Relaxed point defects in Lu4Zr3O12 (P-1)

Each is one defect in a periodic cell, named by the atoms that it adds and removes. Nearby atoms may have rearranged, and its site needn't be the most stable one. Unless it was free, the lattice is the bulk crystal's, which may come from another functional.

Lu in place of one O atom (Lu17O47Zr12, charge -4, atomic moments summing to 0.8 μB), loosely relaxed in r2SCAN:
76
Lattice="7.2976 -6.2011 0.0135 7.2701 1.2657 -6.2237 3.2008 11.1422 6.2092" pbc="T T T"
Zr 7.33 1.439 -6.075
Lu 11.712 -3.241 -5.475
O 10.057 -1.708 -5.148
O 7.396 0.176 -4.342
Zr 14.708 -1.951 -4.219
Zr 8.257 -1.671 -4.209
O 12.595 -1.968 -3.945
O 11.228 -4.298 -3.603
Lu 11.439 -0.177 -3.573
O 10.492 1.847 -3.464
Lu 8.45 1.471 -2.948
O 9.38 -0.524 -2.791
O 8.418 -3.075 -2.73
O 8.538 5.589 -2.724
O 13.607 3.251 -2.562
Lu 14.666 1.348 -2.516
Lu 9.478 -4.94 -2.429
O 7.275 3.269 -2.362
Zr 5.035 3.174 -2.161
O 12.363 0.995 -1.924
Zr 11.516 2.879 -1.933
O 11.21 7.078 -1.897
O 5.968 0.892 -1.811
O 3.357 2.662 -1.083
O 9.599 2.767 -1.065
O 15.917 2.864 -1.078
Lu 9.378 -1.718 -0.956
O 7.116 -1.758 -0.913
Lu 14.4 4.537 -0.823
Lu 8.207 4.747 -0.828
O 12.139 4.384 -0.629
O 2.024 0.416 -0.442
Lu 7.162 2.189 -0.44
O 7.201 6.684 -0.435
O 13.465 6.721 -0.427
Zr 12.481 -0.198 -0.17
O 6.06 4.095 -0.22
Zr 11.538 6.237 0.022
O 6.619 -4.06 0.146
Zr 6.178 -0.343 0.104
O 10.48 -0.363 0.389
O 15.815 5.797 0.374
O 4.195 -0.636 0.51
O 9.578 5.743 0.457
O 10.774 8.12 0.539
O 11.957 1.894 0.618
Lu 3.285 1.631 0.882
O 5.543 1.69 0.941
Lu 9.783 1.679 0.932
Lu 8.57 7.932 0.86
O 1.927 3.486 1.024
O 7.084 9.616 1.092
O 8.164 3.349 1.198
O 11.829 5.28 1.908
O 6.568 -0.987 1.984
Zr 12.554 3.305 2.023
O 5.391 5.373 1.974
Zr 6.163 3.397 2.051
Lu 3.062 4.904 2.399
Lu 9.342 4.845 2.468
Lu 8.37 11.157 2.484
O 9.353 9.148 2.641
O 10.475 3.001 2.687
O 8.248 6.775 2.674
O 9.346 0.646 2.772
O 4.108 3.048 2.784
O 6.48 10.474 3.526
O 7.475 4.358 3.553
O 5.285 8.117 3.569
Lu 6.387 6.277 3.754
O 10.309 5.789 4.205
Zr 9.53 7.739 4.261
Zr 3.216 7.808 4.309
O 7.601 7.805 5.031
Lu 6.04 9.425 5.41
O 3.83 9.317 5.545

Zr in place of one O atom (Lu16O47Zr13, charge +2, atomic moments summing to 1.6 μB), loosely relaxed in r2SCAN:
76
Lattice="7.2976 -6.2011 0.0135 7.2701 1.2657 -6.2237 3.2008 11.1422 6.2092" pbc="T T T"
Lu 11.681 -3.236 -5.343
O 13.948 -3.182 -5.303
O 10.157 -1.571 -5.101
O 7.52 0.351 -4.273
Zr 8.316 -1.634 -4.193
Zr 14.473 -1.557 -3.963
Lu 11.407 -0.066 -3.791
O 11.361 -4.317 -3.488
O 10.329 1.865 -3.528
O 12.411 -1.949 -3.443
O 9.512 -0.548 -2.764
O 13.6 3.197 -2.699
O 8.528 5.561 -2.732
Lu 9.552 -4.934 -2.573
O 8.354 -3.008 -2.585
Lu 8.442 1.412 -2.479
O 7.263 3.205 -2.473
Lu 14.723 1.37 -2.449
Zr 11.518 2.864 -2.034
O 5.956 0.845 -1.923
O 12.246 0.886 -1.899
Zr 5.221 2.841 -1.88
O 11.243 7.094 -1.933
O 15.951 2.848 -1.125
O 9.685 2.86 -1.126
O 10.55 -3.378 -1.003
Lu 9.283 -1.328 -0.872
Lu 14.357 4.484 -0.86
Lu 8.13 4.523 -0.797
O 6.978 -1.897 -0.653
O 12.141 4.359 -0.741
O 5.844 4.344 -0.559
O 11.141 10.442 -0.622
Zr 8.199 -3.781 -0.373
O 1.941 0.483 -0.378
O 8.255 0.577 -0.412
O 7.238 6.706 -0.432
O 13.471 6.716 -0.334
Zr 6.297 -0.028 -0.023
Zr 11.505 6.187 -0.005
Zr 5.293 6.257 0.02
Zr 10.389 12.192 0.011
O 4.322 -0.504 0.363
O 9.54 5.708 0.394
O 15.747 5.672 0.373
O 10.609 -0.431 0.457
O 5.685 1.888 0.561
O 11.892 1.919 0.653
O 10.892 8.035 0.699
Lu 9.661 1.761 0.849
Lu 8.638 7.905 0.771
Lu 3.531 1.585 0.87
O 8.117 3.407 1.122
O 7.053 9.563 1.077
O 11.777 5.275 1.928
O 6.502 -0.868 1.968
Zr 12.547 3.301 2.036
Zr 6.26 3.369 1.992
O 5.502 5.339 1.968
Lu 9.329 4.882 2.446
Lu 8.305 11.077 2.41
Lu 3.148 4.902 2.456
O 9.404 9.231 2.52
O 4.16 2.982 2.557
O 8.191 6.817 2.624
O 9.31 0.618 2.685
O 10.433 3.021 2.673
O 7.461 4.329 3.53
O 6.48 10.492 3.527
O 5.302 8.13 3.579
Lu 6.366 6.244 3.828
Zr 9.31 7.87 4.021
Zr 3.211 7.791 4.156
O 10.164 5.911 4.394
O 7.635 7.775 5.128
Lu 6.094 9.424 5.388

Zr in place of one O atom (Lu16O47Zr13, charge +4), loosely relaxed in r2SCAN:
76
Lattice="7.2976 -6.2011 0.0135 7.2701 1.2657 -6.2237 3.2008 11.1422 6.2092" pbc="T T T"
Lu 11.708 -3.252 -5.455
O 13.976 -3.091 -5.513
O 10.142 -1.572 -5.114
O 7.468 0.278 -4.374
Zr 8.29 -1.674 -4.265
Zr 14.62 -1.623 -4.22
Lu 11.361 -0.077 -3.809
O 12.49 -1.904 -3.674
O 11.313 -4.349 -3.581
O 10.349 1.913 -3.566
Lu 8.504 1.281 -2.848
O 8.391 -3.036 -2.711
O 9.487 -0.601 -2.69
O 8.492 5.637 -2.749
O 7.348 3.211 -2.58
Lu 14.72 1.419 -2.487
O 13.499 3.184 -2.504
Lu 9.433 -4.924 -2.413
Zr 5.098 2.92 -2.255
Zr 11.487 2.806 -1.951
O 12.192 0.826 -1.926
O 11.238 7.029 -1.926
O 6.118 1.052 -1.819
O 10.728 -3.397 -1.137
O 15.908 2.848 -1.111
O 9.425 2.445 -1.025
Lu 9.235 -1.814 -0.902
Lu 14.353 4.503 -0.783
Lu 8.163 4.95 -0.844
O 7.045 -1.859 -0.695
O 5.935 4.182 -0.61
O 11.985 4.297 -0.63
Zr 7.374 2.404 -0.482
O 13.466 6.692 -0.384
O 7.159 6.76 -0.433
O 1.959 0.53 -0.341
Zr 6.192 -0.227 0.04
Zr 12.495 -0.047 -0.018
Zr 11.531 6.211 0.019
O 10.476 -0.446 0.327
O 15.787 5.719 0.346
O 4.251 -0.447 0.388
O 9.535 5.777 0.466
O 10.816 8.143 0.508
O 11.998 1.822 0.681
Lu 3.427 1.709 0.804
O 5.763 1.826 0.815
Lu 8.588 7.947 0.849
Lu 9.88 1.646 1.017
O 1.882 3.359 1.092
O 8.082 3.352 1.139
O 7.072 9.614 1.122
O 6.545 -0.926 1.931
O 5.444 5.312 1.933
O 11.78 5.295 1.952
Zr 12.554 3.337 2.098
Zr 6.161 3.371 2.22
Lu 3.094 4.866 2.415
Lu 8.317 11.058 2.371
Lu 9.364 4.858 2.471
O 9.401 9.189 2.622
O 4.148 2.983 2.716
O 10.466 2.98 2.672
O 8.259 6.802 2.694
O 9.349 0.592 2.753
O 7.444 4.298 3.545
O 6.477 10.528 3.542
O 5.312 8.126 3.613
Lu 6.4 6.287 3.797
Zr 9.475 7.791 4.134
O 10.245 5.834 4.258
Zr 3.234 7.746 4.312
O 7.688 7.8 5.111
Lu 6.075 9.432 5.375
O 3.871 9.296 5.515
Zr 10.481 4.928 6.143

Zr in place of one O atom (Lu16O47Zr13, charge +6), loosely relaxed in r2SCAN:
76
Lattice="7.2976 -6.2011 0.0135 7.2701 1.2657 -6.2237 3.2008 11.1422 6.2092" pbc="T T T"
O 13.715 -3.005 -5.395
O 10.218 -1.504 -5.034
O 7.762 0.551 -4.353
Zr 14.709 -1.407 -4.346
Zr 8.306 -1.572 -4.204
Zr 6.302 1.845 -3.944
Lu 11.347 0.065 -3.76
O 11.625 -4.048 -3.459
O 10.33 1.877 -3.477
O 7.192 3.211 -2.785
O 8.447 5.602 -2.783
O 9.538 -0.584 -2.665
O 8.328 -2.917 -2.635
O 13.613 3.234 -2.602
Lu 9.348 -4.8 -2.426
Lu 14.684 1.365 -2.399
Lu 8.637 1.327 -2.243
O 6.092 0.814 -2.028
O 11.251 7.106 -1.97
O 12.272 0.951 -1.937
Zr 11.538 2.919 -1.941
Zr 5.194 2.75 -1.386
O 10.578 -3.422 -1.065
O 9.626 2.889 -1.111
O 15.964 2.878 -1.1
O 5.819 4.525 -0.946
Lu 14.384 4.508 -0.851
Lu 8.112 4.608 -0.879
Lu 9.174 -1.658 -0.84
O 12.175 4.33 -0.575
O 11.149 10.436 -0.63
O 6.94 -1.957 -0.494
O 13.49 6.661 -0.485
O 1.837 0.54 -0.376
O 7.2 6.737 -0.389
O 8.181 0.487 -0.283
Zr 6.246 -0.098 -0.012
Zr 12.498 0.12 0.004
Zr 11.478 6.216 -0.039
O 9.519 5.756 0.299
O 10.569 -0.483 0.355
O 4.245 -0.417 0.356
O 5.55 1.965 0.471
O 11.751 1.947 0.572
O 15.869 5.699 0.606
Lu 14.615 7.961 0.624
O 10.947 8.072 0.727
Lu 8.646 7.892 0.764
Lu 3.286 1.655 0.913
Lu 9.554 1.751 0.878
O 7.998 3.438 1.037
O 1.893 3.403 1.078
O 6.965 9.5 1.087
Zr 12.339 3.366 1.936
O 5.499 5.304 1.874
O 11.737 5.392 1.912
O 6.377 -0.926 1.969
Zr 6.266 3.367 2.108
Lu 9.266 4.92 2.329
Lu 3.151 4.897 2.395
Lu 7.943 10.729 2.452
O 4.18 2.978 2.645
O 10.343 3.062 2.645
O 9.421 9.294 2.62
O 9.284 0.604 2.692
O 8.274 6.887 2.667
O 7.469 4.36 3.519
O 5.248 8.181 3.488
O 6.229 10.602 3.551
Lu 6.353 6.315 3.682
Zr 3.186 7.762 4.109
Zr 9.45 7.856 4.114
O 10.208 5.887 4.218
O 7.613 7.855 5.054
Lu 6.072 9.456 5.366
Zr 10.497 4.768 5.872

Zr in place of one O atom (Lu16O47Zr13, charge -2), loosely relaxed in r2SCAN:
76
Lattice="7.2976 -6.2011 0.0135 7.2701 1.2657 -6.2237 3.2008 11.1422 6.2092" pbc="T T T"
Zr 7.267 1.296 -6.057
Lu 11.562 -3.235 -5.343
O 10.099 -1.551 -5.115
O 7.443 0.296 -4.171
Zr 8.279 -1.639 -4.132
Zr 14.539 -1.704 -4.046
Lu 11.493 -0.116 -3.812
O 11.31 -4.356 -3.499
O 10.535 1.831 -3.465
O 12.381 -2.015 -3.426
O 9.56 -0.519 -2.793
O 13.646 3.178 -2.666
O 8.535 5.551 -2.666
O 8.417 -2.977 -2.611
Lu 8.56 1.484 -2.633
Lu 9.487 -4.931 -2.516
Lu 14.716 1.287 -2.439
O 7.235 3.142 -2.423
Zr 11.611 2.839 -1.959
O 5.787 0.808 -1.856
O 12.359 0.841 -1.896
Zr 5.171 2.809 -1.895
O 11.185 7.1 -1.935
O 15.941 2.8 -1.102
O 9.731 2.908 -1.142
O 10.602 -3.358 -1.006
Lu 9.256 -1.332 -0.884
O 7.018 -1.787 -0.773
Lu 8.097 4.496 -0.804
Lu 14.437 4.51 -0.822
O 12.209 4.368 -0.693
O 8.252 0.649 -0.488
O 5.831 4.332 -0.534
O 2.083 0.435 -0.442
O 7.251 6.686 -0.366
O 13.441 6.707 -0.39
Zr 8.334 -3.765 -0.232
Zr 6.329 -0.025 0.005
Zr 5.3 6.229 0.036
Zr 11.478 6.199 -0.048
O 4.355 -0.565 0.367
O 10.607 -0.37 0.427
O 9.541 5.684 0.395
O 15.744 5.691 0.438
O 6.312 -4.154 0.484
O 11.886 1.955 0.55
O 5.692 1.881 0.658
O 10.883 8.049 0.684
Lu 9.65 1.756 0.819
Lu 3.493 1.569 0.903
Lu 8.648 7.896 0.853
O 8.11 3.396 1.127
O 7.055 9.526 1.068
O 6.513 -0.889 1.945
O 11.765 5.29 1.898
Zr 12.525 3.326 1.996
Zr 6.257 3.355 2.023
O 5.51 5.338 1.965
Lu 3.045 4.856 2.399
Lu 8.309 11.044 2.437
Lu 9.365 4.911 2.477
O 10.422 3.012 2.619
O 9.37 9.159 2.611
O 9.271 0.628 2.661
O 4.194 3.013 2.665
O 8.221 6.773 2.667
O 7.483 4.32 3.546
O 5.25 8.098 3.484
O 6.418 10.456 3.47
Lu 6.38 6.271 3.802
Zr 3.198 7.832 4.174
O 10.311 5.884 4.32
Zr 9.367 7.816 4.263
O 7.479 7.793 5.059
Lu 6.035 9.464 5.378
O 3.813 9.27 5.519

Zr in place of one O atom (Lu16O47Zr13, charge -4), loosely relaxed in r2SCAN:
76
Lattice="7.2976 -6.2011 0.0135 7.2701 1.2657 -6.2237 3.2008 11.1422 6.2092" pbc="T T T"
Zr 7.244 1.319 -6.078
Lu 11.575 -3.233 -5.416
O 10.032 -1.615 -5.13
Zr 8.22 -1.628 -4.151
O 7.374 0.329 -4.19
Zr 14.578 -1.622 -4.032
O 12.445 -2.04 -3.738
Lu 11.476 -0.134 -3.651
O 11.276 -4.295 -3.503
O 10.456 1.833 -3.448
O 9.425 -0.481 -2.864
O 8.439 -3.007 -2.667
O 8.589 5.558 -2.65
Lu 8.461 1.503 -2.605
O 13.668 3.251 -2.599
Lu 9.499 -4.956 -2.501
Lu 14.692 1.322 -2.443
O 7.19 3.233 -2.411
Zr 11.596 2.901 -1.996
Zr 5.083 3.117 -1.979
O 12.402 1.004 -1.947
O 11.18 7.105 -1.915
O 5.792 0.867 -1.804
O 15.93 2.811 -1.077
O 9.714 2.917 -1.135
Lu 9.463 -1.364 -0.952
O 3.302 2.764 -0.964
O 7.057 -1.799 -0.832
Lu 8.131 4.486 -0.777
Lu 14.404 4.525 -0.827
O 12.166 4.389 -0.68
O 8.299 0.634 -0.506
O 2.085 0.416 -0.413
O 7.206 6.608 -0.418
O 13.425 6.7 -0.426
Zr 8.371 -3.745 -0.207
O 5.982 4.07 -0.203
Zr 12.502 -0.157 -0.141
Zr 6.363 -0.045 -0.032
Zr 11.474 6.223 -0.017
O 6.298 -4.154 0.244
O 4.374 -0.634 0.422
O 9.54 5.699 0.408
O 10.568 -0.348 0.53
O 15.717 5.721 0.457
O 11.883 1.916 0.555
O 10.807 8.066 0.646
Lu 9.674 1.737 0.829
Lu 8.578 7.881 0.844
Lu 3.566 1.492 0.909
O 5.766 1.689 0.921
O 7.039 9.533 1.056
O 8.2 3.396 1.176
O 6.58 -0.887 1.949
O 11.788 5.281 1.887
Zr 12.514 3.273 1.975
Zr 6.288 3.386 1.961
O 5.466 5.33 1.98
Lu 3.085 4.872 2.431
Lu 9.381 4.902 2.476
Lu 8.311 11.104 2.492
O 4.197 3.005 2.632
O 9.331 9.172 2.61
O 9.276 0.655 2.702
O 10.439 3.018 2.655
O 8.232 6.769 2.67
O 5.238 8.092 3.494
O 6.423 10.445 3.482
O 7.508 4.348 3.551
Lu 6.367 6.266 3.761
Zr 3.19 7.831 4.205
O 10.36 5.855 4.274
Zr 9.387 7.788 4.284
O 7.453 7.804 5.019
Lu 6.044 9.459 5.411
O 3.806 9.28 5.536

Zr in place of one O atom (Lu16O47Zr13, charge +3, atomic moments summing to 0.8 μB), loosely relaxed in r2SCAN:
76
Lattice="7.2976 -6.2011 0.0135 7.2701 1.2657 -6.2237 3.2008 11.1422 6.2092" pbc="T T T"
Lu 11.696 -3.229 -5.358
O 14.022 -3.139 -5.353
O 10.168 -1.575 -5.092
O 7.517 0.348 -4.271
Zr 8.322 -1.642 -4.207
Zr 14.501 -1.563 -3.968
Lu 11.406 -0.073 -3.784
O 11.374 -4.297 -3.483
O 12.441 -1.957 -3.459
O 10.319 1.856 -3.531
O 9.504 -0.559 -2.743
O 13.596 3.195 -2.699
O 8.54 5.55 -2.74
O 8.354 -3.047 -2.605
Lu 8.44 1.413 -2.474
Lu 14.726 1.373 -2.452
O 7.254 3.204 -2.469
Zr 11.511 2.86 -2.033
O 5.945 0.847 -1.918
O 12.24 0.88 -1.9
Zr 5.238 2.848 -1.864
O 11.251 7.095 -1.939
O 9.68 2.858 -1.127
O 15.952 2.86 -1.12
O 10.477 -3.346 -0.952
Lu 14.348 4.484 -0.855
Lu 9.27 -1.312 -0.846
O 12.138 4.361 -0.751
Lu 8.136 4.525 -0.791
O 7.014 -1.896 -0.677
O 5.834 4.343 -0.56
O 11.157 10.424 -0.598
Zr 8.233 -3.793 -0.45
O 1.897 0.527 -0.371
O 8.246 0.582 -0.405
O 7.236 6.703 -0.439
O 13.468 6.72 -0.319
Zr 6.295 -0.031 -0.02
Zr 11.497 6.185 -0.022
Zr 5.293 6.261 0.02
Zr 10.372 12.14 0.015
O 4.311 -0.498 0.363
O 9.538 5.71 0.398
O 15.743 5.696 0.39
O 10.606 -0.421 0.466
O 5.678 1.886 0.549
O 11.889 1.923 0.648
O 10.892 8.029 0.703
Lu 8.637 7.901 0.765
Lu 3.537 1.573 0.878
Lu 9.657 1.768 0.852
O 8.115 3.415 1.127
O 7.058 9.57 1.089
O 11.768 5.262 1.92
O 6.504 -0.884 1.963
Zr 12.547 3.283 2.03
Zr 6.258 3.366 1.994
O 5.497 5.336 1.971
Lu 9.312 4.877 2.439
Lu 8.314 11.074 2.417
O 4.151 2.971 2.544
Lu 3.164 4.905 2.463
O 9.412 9.233 2.522
O 8.189 6.819 2.628
O 9.316 0.618 2.691
O 10.433 3.026 2.686
O 7.457 4.327 3.536
Lu 12.775 6.197 3.545
O 6.48 10.504 3.539
O 5.304 8.132 3.582
Lu 6.361 6.239 3.832
Zr 9.297 7.874 4.018
Zr 3.204 7.789 4.156
O 10.142 5.941 4.466
O 7.632 7.788 5.132
Lu 6.101 9.409 5.388

Zr in place of one O atom (Lu16O47Zr13, charge +1, atomic moments summing to 0.8 μB), loosely relaxed in r2SCAN:
76
Lattice="7.2976 -6.2011 0.0135 7.2701 1.2657 -6.2237 3.2008 11.1422 6.2092" pbc="T T T"
Lu 11.678 -3.237 -5.339
O 13.91 -3.162 -5.293
O 10.156 -1.569 -5.097
O 7.531 0.356 -4.26
Zr 8.314 -1.644 -4.178
Zr 14.492 -1.551 -3.967
Lu 11.403 -0.075 -3.785
O 11.369 -4.323 -3.484
O 10.332 1.858 -3.521
O 12.409 -1.945 -3.424
O 9.508 -0.552 -2.748
O 13.6 3.196 -2.712
O 8.533 5.569 -2.716
Lu 9.561 -4.94 -2.563
O 8.381 -3.021 -2.597
Lu 8.439 1.41 -2.475
O 7.268 3.204 -2.459
Lu 14.724 1.37 -2.447
Zr 11.52 2.867 -2.042
O 5.955 0.851 -1.921
O 12.254 0.892 -1.897
Zr 5.219 2.844 -1.872
O 11.238 7.09 -1.935
O 15.948 2.842 -1.128
O 9.694 2.867 -1.121
O 10.555 -3.365 -0.999
Lu 14.367 4.489 -0.859
Lu 9.245 -1.345 -0.849
Lu 8.13 4.524 -0.794
O 6.947 -1.841 -0.732
O 12.148 4.354 -0.741
O 11.139 10.433 -0.626
O 5.851 4.35 -0.549
Zr 8.171 -3.805 -0.366
O 1.983 0.437 -0.431
O 8.251 0.592 -0.397
O 7.238 6.706 -0.428
O 13.474 6.705 -0.337
Zr 6.29 -0.024 -0.019
Zr 11.507 6.186 -0.009
Zr 5.291 6.258 0.021
Zr 10.416 12.222 0.013
O 4.325 -0.516 0.376
O 10.606 -0.427 0.447
O 9.546 5.7 0.398
O 15.757 5.672 0.369
O 5.657 1.905 0.548
O 11.894 1.918 0.66
O 10.901 8.028 0.688
Lu 8.646 7.901 0.781
Lu 3.481 1.577 0.86
Lu 9.665 1.767 0.853
O 8.114 3.405 1.123
O 7.054 9.561 1.066
O 11.785 5.276 1.93
O 6.504 -0.865 1.969
Zr 12.556 3.305 2.037
Zr 6.248 3.368 1.978
O 5.494 5.338 1.968
Lu 3.136 4.9 2.444
Lu 8.329 11.077 2.402
Lu 9.326 4.9 2.464
O 9.418 9.228 2.493
O 4.153 2.983 2.561
O 8.173 6.811 2.608
O 9.308 0.62 2.681
O 10.433 3.026 2.676
O 7.457 4.324 3.527
O 6.5 10.476 3.513
O 5.301 8.124 3.572
Lu 6.38 6.248 3.824
Zr 9.321 7.884 4.053
Zr 3.215 7.796 4.164
O 10.156 5.912 4.4
O 7.616 7.758 5.131
Lu 6.09 9.424 5.385

Zr in place of one O atom (Lu16O47Zr13, charge +5, atomic moments summing to 0.6 μB), loosely relaxed in r2SCAN:
76
Lattice="7.2976 -6.2011 0.0135 7.2701 1.2657 -6.2237 3.2008 11.1422 6.2092" pbc="T T T"
Lu 11.705 -3.262 -5.457
O 13.99 -3.153 -5.403
O 10.138 -1.582 -5.09
O 7.427 0.257 -4.397
Zr 8.277 -1.674 -4.266
Zr 14.628 -1.592 -4.24
Lu 11.32 -0.082 -3.776
O 12.483 -1.878 -3.653
O 11.357 -4.366 -3.564
O 10.365 1.933 -3.596
Lu 8.482 1.353 -2.958
O 8.494 5.637 -2.757
O 8.403 -3.024 -2.701
O 9.424 -0.542 -2.675
Lu 14.709 1.425 -2.489
O 7.33 3.241 -2.533
O 13.49 3.195 -2.525
Lu 9.435 -4.925 -2.41
Zr 5.11 2.931 -2.284
Zr 11.497 2.819 -1.997
O 12.189 0.835 -1.921
O 11.216 7.031 -1.928
O 6.215 1.021 -1.767
O 10.762 -3.368 -1.142
O 15.894 2.841 -1.115
O 9.369 2.345 -1.045
Lu 9.242 -1.815 -0.917
Lu 14.336 4.497 -0.798
Lu 8.196 4.963 -0.84
O 11.931 4.295 -0.658
O 7.052 -1.902 -0.626
Zr 7.33 2.39 -0.487
O 5.994 4.123 -0.514
O 7.158 6.744 -0.445
O 13.461 6.689 -0.389
O 1.962 0.539 -0.333
Zr 12.491 -0.027 -0.003
Zr 11.528 6.218 0.017
Zr 6.128 -0.273 0.05
O 10.462 -0.418 0.312
O 15.774 5.719 0.311
O 4.237 -0.492 0.394
O 9.535 5.792 0.484
O 10.805 8.149 0.501
O 12.028 1.816 0.714
Lu 3.43 1.731 0.787
O 5.827 1.743 0.838
Lu 8.58 7.94 0.847
Lu 9.908 1.697 1.024
O 1.89 3.362 1.082
O 8.115 3.355 1.106
O 7.069 9.621 1.115
O 6.542 -0.912 1.931
O 5.439 5.333 1.936
O 11.799 5.299 1.95
Zr 12.569 3.34 2.127
Zr 6.175 3.398 2.188
Lu 8.319 11.037 2.332
Lu 3.096 4.887 2.406
Lu 9.37 4.864 2.477
O 9.398 9.182 2.625
O 9.329 0.611 2.723
O 4.167 2.994 2.654
O 10.481 2.994 2.687
O 8.257 6.804 2.702
O 7.438 4.294 3.523
O 5.313 8.123 3.632
O 6.494 10.529 3.558
Lu 6.399 6.288 3.796
Zr 9.474 7.794 4.124
O 10.255 5.851 4.261
Zr 3.22 7.744 4.317
O 7.703 7.8 5.129
Lu 6.062 9.408 5.376
O 3.87 9.29 5.518
Zr 10.47 4.917 6.127

Zr in place of one O atom (Lu16O47Zr13, charge -1, atomic moments summing to 0.7 μB), loosely relaxed in r2SCAN:
76
Lattice="7.2976 -6.2011 0.0135 7.2701 1.2657 -6.2237 3.2008 11.1422 6.2092" pbc="T T T"
Zr 7.264 1.238 -6.087
O 13.675 -3 -5.508
Lu 11.589 -3.242 -5.327
O 10.123 -1.55 -5.117
Zr 8.302 -1.63 -4.157
O 7.485 0.335 -4.192
Zr 14.522 -1.642 -4.022
Lu 11.462 -0.1 -3.797
O 11.32 -4.345 -3.482
O 10.466 1.836 -3.476
O 12.376 -1.982 -3.393
O 9.542 -0.532 -2.778
O 13.632 3.187 -2.68
O 8.535 5.558 -2.674
O 8.41 -2.983 -2.616
Lu 8.522 1.459 -2.553
Lu 9.501 -4.94 -2.527
Lu 14.718 1.314 -2.442
O 7.24 3.158 -2.434
Zr 11.583 2.847 -1.98
O 5.846 0.821 -1.878
O 12.327 0.861 -1.895
Zr 5.183 2.824 -1.88
O 11.203 7.093 -1.94
O 15.946 2.813 -1.12
O 9.718 2.894 -1.13
O 10.58 -3.355 -0.986
Lu 9.243 -1.348 -0.875
O 6.961 -1.816 -0.772
Lu 8.104 4.503 -0.802
Lu 14.422 4.506 -0.836
O 12.196 4.357 -0.696
O 2.066 0.424 -0.47
O 8.251 0.624 -0.457
O 5.839 4.336 -0.532
O 7.244 6.689 -0.389
O 13.452 6.707 -0.379
Zr 8.258 -3.785 -0.273
Zr 6.314 -0.03 0.001
Zr 5.293 6.234 0.032
Zr 11.489 6.194 -0.04
O 4.343 -0.547 0.374
O 10.605 -0.398 0.428
O 9.543 5.689 0.392
O 15.746 5.682 0.415
O 5.676 1.885 0.625
O 11.882 1.941 0.581
O 10.9 8.043 0.677
Lu 9.653 1.754 0.834
Lu 8.651 7.898 0.805
Lu 3.483 1.56 0.89
O 8.113 3.398 1.128
O 7.056 9.53 1.059
O 11.765 5.284 1.911
O 6.506 -0.881 1.958
Zr 12.539 3.319 1.999
Zr 6.251 3.357 2.008
O 5.502 5.337 1.969
Lu 3.07 4.867 2.412
Lu 8.315 11.066 2.419
Lu 9.355 4.905 2.468
O 9.397 9.192 2.537
O 4.179 3 2.634
O 10.43 3.016 2.636
O 8.203 6.793 2.629
O 9.285 0.624 2.669
O 7.479 4.326 3.536
O 5.279 8.107 3.512
O 6.453 10.458 3.47
Lu 6.385 6.262 3.808
Zr 9.349 7.858 4.133
Zr 3.212 7.822 4.171
O 10.253 5.926 4.357
O 7.561 7.771 5.089
Lu 6.058 9.453 5.372
O 3.833 9.241 5.538

Zr in place of one O atom (Lu16O47Zr13, charge -3, atomic moments summing to 0.7 μB), loosely relaxed in r2SCAN:
76
Lattice="7.2976 -6.2011 0.0135 7.2701 1.2657 -6.2237 3.2008 11.1422 6.2092" pbc="T T T"
Zr 7.264 1.275 -6.092
Lu 11.606 -3.238 -5.386
O 10.059 -1.609 -5.131
Zr 8.242 -1.617 -4.187
O 7.4 0.374 -4.194
Zr 14.561 -1.607 -4.086
O 12.428 -1.992 -3.68
Lu 11.433 -0.116 -3.647
O 11.296 -4.293 -3.495
O 10.399 1.843 -3.456
O 9.404 -0.483 -2.853
O 8.442 -3.002 -2.684
O 8.557 5.551 -2.683
O 13.651 3.258 -2.623
Lu 9.515 -4.973 -2.535
Lu 14.687 1.341 -2.452
Lu 8.43 1.485 -2.523
O 7.188 3.248 -2.459
Zr 11.575 2.909 -2.022
Zr 5.081 3.126 -1.961
O 12.384 1.012 -1.949
O 11.193 7.095 -1.916
O 5.838 0.872 -1.819
O 15.927 2.823 -1.09
O 9.704 2.901 -1.124
O 10.571 -3.439 -0.948
Lu 9.475 -1.359 -0.949
O 7.003 -1.828 -0.806
Lu 8.138 4.492 -0.786
Lu 14.395 4.522 -0.836
O 12.156 4.38 -0.691
O 2.082 0.392 -0.465
O 8.297 0.611 -0.468
O 7.203 6.608 -0.448
O 13.432 6.708 -0.405
Zr 8.331 -3.769 -0.303
O 5.997 4.087 -0.232
Zr 12.492 -0.145 -0.13
Zr 6.343 -0.043 -0.034
Zr 11.483 6.214 -0.01
O 4.362 -0.621 0.429
O 9.539 5.698 0.406
O 15.73 5.714 0.426
O 6.409 -4.212 0.521
O 10.559 -0.366 0.554
O 11.886 1.893 0.594
O 10.814 8.058 0.633
Lu 8.571 7.872 0.801
Lu 3.535 1.481 0.896
O 5.738 1.701 0.89
Lu 9.677 1.737 0.852
O 7.041 9.535 1.048
O 8.201 3.4 1.178
Zr 6.283 3.385 1.948
O 11.779 5.264 1.897
O 6.583 -0.894 1.955
Zr 12.529 3.259 1.987
O 5.467 5.324 1.984
Lu 3.094 4.883 2.459
Lu 9.372 4.901 2.478
Lu 8.327 11.121 2.467
O 4.171 2.998 2.605
O 8.209 6.785 2.637
O 9.355 9.192 2.554
O 9.286 0.654 2.718
O 10.448 3.023 2.686
O 7.508 4.352 3.548
O 5.267 8.099 3.538
O 6.463 10.44 3.474
Lu 6.374 6.253 3.769
Zr 3.2 7.821 4.218
Zr 9.367 7.851 4.169
O 10.308 5.919 4.325
O 7.536 7.774 5.058
Lu 6.067 9.446 5.398
O 3.823 9.248 5.577
